Relaxed structures: PtS2 on SnS2

In the stack, the two sheets are strained by up to about 3% to share a cell.

The stack (Pt13S50Sn12), relaxed in r2SCAN+rVV10:
75
Lattice="12.6893 0 0 -6.3446 10.9892 0 0 0 22.8094" pbc="T T F"
S 8.46 0 7.001
S -1.058 1.833 7
S 5.287 1.831 7.002
S 2.114 3.662 7.001
S 8.459 3.662 7.002
S -1.055 5.496 7.001
S 5.288 5.495 7.003
S -4.229 7.328 7.002
S 2.113 7.328 7.002
S -1.058 9.156 7.001
S 5.285 9.157 7.001
S -4.228 10.988 7.001
Sn 0 0 8.462
Sn 6.345 -0.001 8.466
Sn 3.173 1.831 8.466
Sn 9.516 1.831 8.465
Sn 0 3.664 8.464
Sn 6.345 3.663 8.469
Sn -3.172 5.496 8.466
Sn 3.171 5.495 8.467
Sn 0 7.327 8.467
Sn 6.345 7.326 8.468
Sn -3.171 9.158 8.466
Sn 3.171 9.157 8.466
S 10.57 0.006 9.926
S 1.06 1.827 9.923
S 7.401 1.835 9.935
S -2.109 3.668 9.929
S 4.232 3.661 9.935
S 1.064 5.494 9.934
S 7.402 5.495 9.936
S -2.114 7.324 9.936
S 4.227 7.327 9.935
S 1.055 9.161 9.937
S 7.395 9.154 9.93
S -2.116 10.984 9.934
S 7.632 0.447 13.312
S 4.214 1.299 13.313
S 0.795 2.146 13.325
S 10.066 2.982 13.318
S 6.653 3.832 13.31
S 3.235 4.682 13.312
S -0.183 5.525 13.314
S -3.594 6.369 13.311
S 5.681 7.214 13.311
S 2.263 8.058 13.31
S -1.153 8.906 13.309
S -4.566 9.754 13.318
S 4.707 10.592 13.323
Pt 0.31 0.17 14.568
Pt 9.582 1.014 14.565
Pt 6.167 1.862 14.561
Pt 2.751 2.707 14.564
Pt -0.668 3.552 14.566
Pt 8.605 4.397 14.562
Pt 5.191 5.242 14.56
Pt 1.774 6.088 14.562
Pt -1.643 6.933 14.561
Pt 7.631 7.778 14.562
Pt 4.216 8.621 14.564
Pt 0.799 9.468 14.56
Pt -2.617 10.315 14.562
S 2.265 0.734 15.814
S 11.535 1.579 15.815
S 8.118 2.424 15.814
S 4.703 3.27 15.814
S 1.286 4.116 15.814
S -2.133 4.962 15.815
S 7.143 5.806 15.812
S 3.726 6.649 15.814
S 0.309 7.497 15.814
S -3.106 8.343 15.814
S 6.167 9.184 15.815
S 2.75 10.03 15.814
S -0.663 10.877 15.812
